Relaxed crystal structures

Sr4Al6WO16 (I-4), relaxed in r2SCAN:
{"group": "I-4", "cell": {"a": 9.425, "c": 9.6}, "sites": [["W", "2a", 0, 0, 0], ["Al", "2c", 0, 0.5, 0.25], ["Al", "2d", 0, 0.5, 0.75], ["Al", "8g", 0.2517, 0.0005, 0.5038], ["Sr", "8g", 0.2536, 0.2372, 0.2453], ["O", "8g", 0.1605, 0.1611, 0.4965], ["O", "8g", 0.4978, 0.1536, 0.1513], ["O", "8g", 0.1636, 0.4953, 0.1649], ["O", "8g", 0.1529, 0.0183, 0.1083]]}

Ba4Al6WO16 (I-4m2), relaxed in r2SCAN:
{"group": "I-4m2", "cell": {"a": 9.639, "c": 9.765}, "sites": [["Ba", "8g", 0.2443, 0.2443, 0], ["Al", "2a", 0, 0, 0], ["Al", "2b", 0, 0, 0.5], ["Al", "8i", 0.2487, 0, 0.2522], ["W", "2c", 0, 0.5, 0.25], ["O", "8h", 0.3456, 0.8456, 0.25], ["O", "8i", 0.1495, 0, 0.1019], ["O", "8i", 0.156, 0, 0.4069], ["O", "8i", 0.3492, 0, 0.856]]}

Ba4GaAl5WO16 (I-4m2), relaxed in r2SCAN:
{"group": "I-4m2", "cell": {"a": 9.705, "c": 9.751}, "sites": [["Ba", "8g", 0.2562, 0.2562, 0], ["Ga", "2a", 0, 0, 0], ["Al", "2b", 0, 0, 0.5], ["Al", "8i", 0.2511, 0, 0.2488], ["W", "2c", 0, 0.5, 0.25], ["O", "8h", 0.3463, 0.8463, 0.25], ["O", "8i", 0.1488, 0, 0.3973], ["O", "8i", 0.1654, 0, 0.0907], ["O", "8i", 0.35, 0, 0.6439]]}

Ba3Al6Ge2O16 (P1), relaxed in r2SCAN:
{"group": "P1", "cell": {"a": 5.234, "b": 9.111, "c": 8.742, "alpha": 90.25, "beta": 90.26, "gamma": 90}, "sites": [["Ba", "1a", 0.5, 0.5, 0.25], ["Ba", "1a", -0.0194, 0.0222, 0.7651], ["Ba", "1a", 0.4709, 0.4912, 0.7596], ["Ge", "1a", 0.4369, 0.8365, 0.0779], ["Ge", "1a", 0.4579, 0.8443, 0.4532], ["Al", "1a", -0.0028, 0.3331, 0.0737], ["Al", "1a", -0.0291, 0.3456, 0.4635], ["Al", "1a", 0.5066, 0.1732, 0.9595], ["Al", "1a", 0.4695, 0.1784, 0.56], ["Al", "1a", 0.9319, 0.6704, 0.9608], ["Al", "1a", 0.9545, 0.6816, 0.585], ["O", "1a", 0.3284, 0.8177, 0.2683], ["O", "1a", 0.0104, 0.3809, 0.2683], ["O", "1a", 0.5205, 0.1786, 0.7589], ["O", "1a", 0.8475, 0.713, 0.7722], ["O", "1a", 0.3593, 0.0015, 0.9929], ["O", "1a", 0.8198, 0.1806, 0.0203], ["O", "1a", 0.7581, 0.7887, 0.0792], ["O", "1a", 0.8455, 0.4885, -0.0094], ["O", "1a", 0.2664, 0.6919, 0.9871], ["O", "1a", 0.3167, 0.322, 1.0134], ["O", "1a", 0.6004, 0.01, 0.4983], ["O", "1a", 0.1412, 0.198, 0.5385], ["O", "1a", 0.1965, 0.8151, 0.5733], ["O", "1a", 0.0773, 0.5065, 0.5601], ["O", "1a", 0.6753, 0.6978, 0.4719], ["O", "1a", 0.637, 0.3307, 0.4917]]}

Ba3Al6Ge2O16 (C2), relaxed in r2SCAN:
{"group": "C2", "cell": {"a": 5.243, "b": 9.048, "c": 17.611, "beta": 90.42}, "sites": [["Ba", "4c", -0.0265, 0.008, 0.2507], ["Ba", "2b", 0, 0.014, 0.5], ["Ge", "4c", -0.0391, 0.3405, 0.0942], ["Al", "4c", 0.4746, 0.1696, 0.1524], ["Al", "4c", 0.4922, 0.1851, 0.3473], ["Al", "4c", -0.0139, 0.347, 0.4018], ["O", "2a", 0, 0.3926, 0], ["O", "4c", 0.3317, -0.0043, 0.1399], ["O", "4c", -0.2325, 0.1867, 0.1075], ["O", "4c", -0.2467, -0.1885, 0.1405], ["O", "4c", 0.5457, 0.1805, 0.2494], ["O", "4c", -0.3809, 0.0214, 0.3844], ["O", "4c", 0.1624, 0.2031, 0.3612], ["O", "4c", 0.1591, -0.157, 0.3783], ["O", "2b", 0, 0.3192, 0.5]]}

Ba3Al6Ge2O16 (P1), relaxed in r2SCAN:
{"group": "P1", "cell": {"a": 5.224, "b": 9.077, "c": 8.873, "alpha": 90.6, "beta": 90.22, "gamma": 89.82}, "sites": [["Ba", "1a", 0.5, 0.5, 0.25], ["Ba", "1a", -0.0214, -0.0131, 0.7692], ["Ba", "1a", 0.4768, 0.5014, 0.7571], ["Ge", "1a", 0.46, 0.8387, 0.0725], ["Al", "1a", 0.4718, 0.8248, 0.4531], ["Al", "1a", 0.0024, 0.3279, 0.0698], ["Al", "1a", -0.0112, 0.3274, 0.4544], ["Al", "1a", 0.5078, 0.1732, 0.9533], ["Ge", "1a", 0.4825, 0.1596, 0.5583], ["Al", "1a", 0.9546, 0.6643, 0.9591], ["Al", "1a", 0.9708, 0.6616, 0.5744], ["O", "1a", 0.3912, 0.8147, 0.2612], ["O", "1a", 0.0277, 0.3584, 0.2645], ["O", "1a", 0.5285, 0.1828, 0.7536], ["O", "1a", 0.8882, 0.6794, 0.767], ["O", "1a", 0.3633, 0.0005, 0.9838], ["O", "1a", 0.8233, 0.1792, 0.0076], ["O", "1a", 0.7864, 0.8118, 0.0393], ["O", "1a", 0.8468, 0.4921, 0.0112], ["O", "1a", 0.2896, 0.6896, 0.9854], ["O", "1a", 0.319, 0.3235, 0.0037], ["O", "1a", 0.6181, -0.0105, 0.5164], ["O", "1a", 0.1521, 0.1736, 0.5295], ["O", "1a", 0.1997, 0.7988, 0.5612], ["O", "1a", 0.1022, 0.4845, 0.5487], ["O", "1a", 0.68, 0.6743, 0.4785], ["O", "1a", 0.6508, 0.3085, 0.4818]]}

Ba3Al6Si2O16 (P1), relaxed in r2SCAN:
{"group": "P1", "cell": {"a": 5.192, "b": 8.971, "c": 8.768, "alpha": 91.03, "beta": 89.52, "gamma": 89.59}, "sites": [["Ba", "1a", 0.5, 0.5, 0.25], ["Ba", "1a", 0.0079, -0.0174, 0.7437], ["Ba", "1a", 0.5113, 0.5031, 0.7526], ["Si", "1a", 0.4981, 0.8404, 0.0606], ["Al", "1a", 0.515, 0.8324, 0.4407], ["Al", "1a", -0.0124, 0.3263, 0.052], ["Al", "1a", 0.0045, 0.3132, 0.4357], ["Al", "1a", 0.4938, 0.1692, 0.9421], ["Si", "1a", 0.4993, 0.1588, 0.5622], ["Al", "1a", 0.9926, 0.6662, 0.9472], ["Al", "1a", 1.0173, 0.6541, 0.5494], ["O", "1a", 0.5368, 0.8249, 0.2414], ["O", "1a", -0.0747, 0.3261, 0.2467], ["O", "1a", 0.4221, 0.1697, 0.7435], ["O", "1a", 1.0249, 0.6479, 0.7501], ["O", "1a", 0.3789, 0.9956, 0.9999], ["O", "1a", 0.8243, 0.1922, -0.0549], ["O", "1a", 0.7722, 0.8137, -0.0293], ["O", "1a", 0.8553, 0.5034, 0.0088], ["O", "1a", 0.3066, 0.7013, 1.0118], ["O", "1a", 0.3218, 0.3233, 0.0143], ["O", "1a", 0.633, -0.0024, 0.5278], ["O", "1a", 0.2323, 0.175, 0.4728], ["O", "1a", 0.2034, 0.807, 0.5069], ["O", "1a", 0.1502, 0.4819, 0.4912], ["O", "1a", 0.6933, 0.6745, 0.4994], ["O", "1a", 0.7069, 0.2918, 0.5349]]}

Ba3Al6Si2O16 (C2), relaxed in r2SCAN:
{"group": "C2", "cell": {"a": 18.195, "b": 8.98, "c": 5.167, "beta": 106.22}, "sites": [["Ba", "2a", 0, 0, 0], ["Ba", "4c", 0.2471, 0.0199, 0.264], ["Al", "4c", 0.0991, 0.8484, 0.5979], ["Al", "4c", 0.1404, 0.1978, 0.6405], ["Al", "4c", 0.163, 0.6941, 0.1522], ["Si", "4c", 0.0895, 0.3784, 0.0765], ["O", "2a", 0, 0.4274, 0], ["O", "2b", 0, 0.8461, 0.5], ["O", "4c", 0.0945, 0.231, 0.8946], ["O", "4c", 0.1204, 0.0257, 0.4837], ["O", "4c", 0.1237, 0.337, 0.3933], ["O", "4c", 0.1252, 0.8467, 0.9516], ["O", "4c", 0.1397, 0.5154, 0.0119], ["O", "4c", 0.1496, 0.7161, 0.4695], ["O", "4c", 0.238, 0.2043, 0.8096]]}

Ba3GaAl5Si2O16 (P1), relaxed in r2SCAN:
{"group": "P1", "cell": {"a": 10.173, "b": 9.03, "c": 5.175, "alpha": 90.12, "beta": 104.56, "gamma": 63.64}, "sites": [["Ba", "1a", 0, 0, 0], ["Ba", "1a", 0.4988, 0.7672, 0.2617], ["Ba", "1a", 0.5091, 0.2609, 0.7358], ["Al", "1a", 0.1987, 0.7491, 0.5967], ["Al", "1a", 0.8032, 0.9455, 0.3997], ["Al", "1a", 0.2847, 0.0502, 0.639], ["Al", "1a", 0.7249, 0.3348, 0.3619], ["Ga", "1a", 0.3258, 0.5283, 0.1516], ["Al", "1a", 0.6778, 0.8522, 0.8468], ["Si", "1a", 0.1844, 0.279, 0.0755], ["Si", "1a", 0.8282, 0.4633, 0.9284], ["O", "1a", 0.0073, 0.4219, -0.0023], ["O", "1a", 0.0012, 0.8448, 0.4945], ["O", "1a", 0.1924, 0.1283, 0.8928], ["O", "1a", 0.8216, 0.3219, 0.1161], ["O", "1a", 0.2436, 0.9003, 0.4791], ["O", "1a", 0.7604, 0.1439, 0.5124], ["O", "1a", 0.2511, 0.2055, 0.3922], ["O", "1a", 0.7574, 0.4542, 0.614], ["O", "1a", 0.2482, 0.7288, 0.9504], ["O", "1a", 0.7503, 0.9695, 0.0464], ["O", "1a", 0.2894, 0.3583, 0.0077], ["O", "1a", 0.7294, 0.6506, 0.9913], ["O", "1a", 0.3027, 0.5598, 0.4873], ["O", "1a", 0.7039, 0.8631, 0.5299], ["O", "1a", 0.4798, 0.9573, 0.8073], ["O", "1a", 0.5323, 0.4426, 0.1799]]}

RbBa2Al5Si3O16 (P1), relaxed in r2SCAN:
{"group": "P1", "cell": {"a": 10.187, "b": 8.996, "c": 5.198, "alpha": 90.14, "beta": 104.86, "gamma": 63.71}, "sites": [["Rb", "1a", -0.0026, 0.0199, -0.0057], ["Ba", "1a", 0.5085, 0.7728, 0.2582], ["Ba", "1a", 0.5158, 0.2632, 0.7536], ["Si", "1a", 0.1883, 0.7576, 0.5901], ["Al", "1a", 0.8059, 0.9483, 0.3976], ["Al", "1a", 0.295, 0.0417, 0.6509], ["Al", "1a", 0.7099, 0.3419, 0.3632], ["Al", "1a", 0.3139, 0.5372, 0.1499], ["Al", "1a", 0.6911, 0.8453, 0.8449], ["Si", "1a", 0.1902, 0.27, 0.0936], ["Si", "1a", 0.8215, 0.4587, 0.9251], ["O", "1a", 0.0063, 0.3813, 0.0043], ["O", "1a", 0.0057, 0.842, 0.4942], ["O", "1a", 0.2305, 0.1081, 0.9307], ["O", "1a", 0.7808, 0.3381, 0.0888], ["O", "1a", 0.2415, 0.8938, 0.5066], ["O", "1a", 0.749, 0.148, 0.5042], ["O", "1a", 0.2562, 0.2031, 0.4127], ["O", "1a", 0.7506, 0.4627, 0.6056], ["O", "1a", 0.2486, 0.7115, 0.9162], ["O", "1a", 0.7425, 0.9753, 0.0471], ["O", "1a", 0.273, 0.3771, 0.0266], ["O", "1a", 0.7465, 0.6462, 1.0036], ["O", "1a", 0.2703, 0.5908, 0.4518], ["O", "1a", 0.7209, 0.8497, 0.5329], ["O", "1a", 0.4917, 0.9363, 0.7789], ["O", "1a", 0.5115, 0.4517, 0.2232]]}

Ba4GaAl5MoO16 (I-4m2), relaxed in PBEsol:
{"group": "I-4m2", "cell": {"a": 9.678, "c": 9.733}, "sites": [["Ba", "8g", 0.2565, 0.2565, 0], ["Ga", "2a", 0, 0, 0], ["Al", "2b", 0, 0, 0.5], ["Al", "8i", 0.2508, 0, 0.2482], ["Mo", "2c", 0, 0.5, 0.25], ["O", "8h", 0.3445, 0.8445, 0.25], ["O", "8i", 0.15, 0, 0.3983], ["O", "8i", 0.1672, 0, 0.0882], ["O", "8i", 0.3507, 0, 0.6441]]}

Ba2SrAl6Si2O16 (C2), relaxed in r2SCAN:
{"group": "C2", "cell": {"a": 17.983, "b": 8.904, "c": 5.109, "beta": 105.91}, "sites": [["Sr", "2a", 0, -0.0038, 0], ["Ba", "4c", 0.2453, 0.019, 0.2721], ["Al", "4c", 0.0988, 0.8501, 0.5975], ["Al", "4c", 0.1367, 0.1998, 0.6466], ["Al", "4c", 0.1645, 0.6949, 0.1497], ["Si", "4c", 0.0883, 0.3809, 0.083], ["O", "2a", 0, 0.4427, 0], ["O", "2b", 0, 0.8382, 0.5], ["O", "4c", 0.089, 0.2273, 0.9042], ["O", "4c", 0.115, 0.0303, 0.4744], ["O", "4c", 0.1213, 0.3434, 0.4044], ["O", "4c", 0.1229, 0.8498, 0.955], ["O", "4c", 0.1426, 0.5129, 0.0154], ["O", "4c", 0.1543, 0.7219, 0.4747], ["O", "4c", 0.2355, 0.2046, 0.8188]]}

Ba3Al6Si2O16 (C2), relaxed in PBEsol:
{"group": "C2", "cell": {"a": 18.146, "b": 8.967, "c": 5.147, "beta": 106.14}, "sites": [["Ba", "2a", 0, 0, 0], ["Ba", "4c", 0.2474, 0.019, 0.2641], ["Al", "4c", 0.0997, 0.8501, 0.597], ["Al", "4c", 0.1399, 0.1991, 0.6406], ["Al", "4c", 0.1635, 0.6953, 0.1505], ["Si", "4c", 0.0893, 0.3803, 0.0754], ["O", "2a", 0, 0.4347, 0], ["O", "2b", 0, 0.8494, 0.5], ["O", "4c", 0.0918, 0.2307, 0.8923], ["O", "4c", 0.1212, 0.0271, 0.4777], ["O", "4c", 0.1246, 0.3406, 0.395], ["O", "4c", 0.1249, 0.8503, 0.9534], ["O", "4c", 0.1407, 0.516, 0.0067], ["O", "4c", 0.1512, 0.7159, 0.4723], ["O", "4c", 0.2374, 0.2067, 0.8189]]}

Ba3Al6Si2O16 (C2), relaxed in r2SCAN:
{"group": "C2", "cell": {"a": 5.206, "b": 8.993, "c": 17.299, "beta": 91.31}, "sites": [["Ba", "4c", -0.0304, 0.008, 0.2444], ["Ba", "2b", 0, 0.0101, 0.5], ["Si", "4c", -0.0532, 0.3389, 0.0903], ["Al", "4c", 0.4564, 0.1686, 0.1448], ["Al", "4c", 0.4864, 0.1807, 0.344], ["Al", "4c", -0.0167, 0.3436, 0.3999], ["O", "2a", 0, 0.3639, 0], ["O", "4c", 0.3307, -0.0088, 0.1267], ["O", "4c", -0.2512, 0.2033, 0.1031], ["O", "4c", -0.2839, -0.1966, 0.1368], ["O", "4c", 0.5272, 0.1699, 0.2443], ["O", "4c", -0.3805, 0.0182, 0.3829], ["O", "4c", 0.156, 0.1977, 0.3592], ["O", "4c", 0.1549, -0.1592, 0.3739], ["O", "2b", 0, 0.316, 0.5]]}

Ba3Al6Si2O16 (P1), relaxed in r2SCAN:
{"group": "P1", "cell": {"a": 5.259, "b": 9.056, "c": 8.484, "alpha": 91.09, "beta": 91.44, "gamma": 89.33}, "sites": [["Ba", "1a", 0.5, 0.495, 0.25], ["Ba", "1a", -0.0146, 0.0043, 0.7635], ["Ba", "1a", 0.4791, 0.4639, 0.7653], ["Si", "1a", 0.4231, 0.8131, 0.0901], ["Al", "1a", 0.4362, 0.8158, 0.4662], ["Al", "1a", -0.0154, 0.3133, 0.0706], ["Al", "1a", -0.0018, 0.3243, 0.4751], ["Al", "1a", 0.4908, 0.1418, 0.0728], ["Si", "1a", 0.4975, 0.1462, 0.4665], ["Al", "1a", 0.921, 0.6594, 0.9728], ["Al", "1a", 0.9354, 0.6647, 0.5928], ["O", "1a", 0.3335, 0.8133, 0.2696], ["O", "1a", -0.0063, 0.3562, 0.2744], ["O", "1a", 0.4905, 0.1649, 0.2785], ["O", "1a", 0.8267, 0.7042, 0.783], ["O", "1a", 0.3752, 0.9698, 1.0026], ["O", "1a", 0.7926, 0.1691, 1.001], ["O", "1a", 0.7191, 0.7612, 0.0937], ["O", "1a", 0.8417, 0.4751, 0.9971], ["O", "1a", 0.2541, 0.6822, 0.9996], ["O", "1a", 0.2939, 0.2865, 1.0012], ["O", "1a", 0.5812, -0.0159, 0.5279], ["O", "1a", 0.2231, 0.1918, 0.5423], ["O", "1a", 0.1668, 0.7971, 0.5759], ["O", "1a", 0.0711, 0.4869, 0.5782], ["O", "1a", 0.6476, 0.6645, 0.4837], ["O", "1a", 0.6995, 0.2673, 0.5427]]}

BaAl2O4 (P1), relaxed in r2SCAN:
{"group": "P1", "cell": {"a": 5.276, "b": 9.096, "c": 8.591, "alpha": 90.36, "beta": 90.52, "gamma": 90.11}, "sites": [["Ba", "1a", 0.5, 0.495, 0.26], ["Ba", "1a", 1.0004, -0.0084, 0.2724], ["Ba", "1a", -0.0075, 0.0011, 0.767], ["Ba", "1a", 0.5084, 0.4794, 0.7659], ["Al", "1a", 0.4885, 0.8237, 0.0628], ["Al", "1a", 0.4877, 0.8212, 0.4608], ["Al", "1a", 0.0002, 0.3284, 0.0673], ["Al", "1a", 0.0109, 0.3293, 0.4744], ["Al", "1a", 0.4981, 0.1583, 0.0596], ["Al", "1a", 0.5074, 0.1567, 0.4688], ["Al", "1a", 0.9863, 0.6648, 0.9642], ["Al", "1a", 0.9856, 0.6643, 0.5738], ["O", "1a", 0.4232, 0.8202, 0.2612], ["O", "1a", 0.0099, 0.3326, 0.271], ["O", "1a", 0.4984, 0.1582, 0.2641], ["O", "1a", 0.909, 0.6803, 0.7688], ["O", "1a", 0.3758, 0.9911, 0.9872], ["O", "1a", 0.813, 0.1812, -0.0009], ["O", "1a", 0.8216, 0.812, 0.0492], ["O", "1a", 0.858, 0.4952, 1.0184], ["O", "1a", 0.3183, 0.6715, 0.9888], ["O", "1a", 0.3102, 0.3073, -0.0032], ["O", "1a", 0.6383, -0.0144, 0.5222], ["O", "1a", 0.1977, 0.1803, 0.5388], ["O", "1a", 0.1824, 0.8149, 0.5379], ["O", "1a", 0.1416, 0.4973, 0.5366], ["O", "1a", 0.686, 0.6684, 0.4842], ["O", "1a", 0.6989, 0.3019, 0.5382]]}
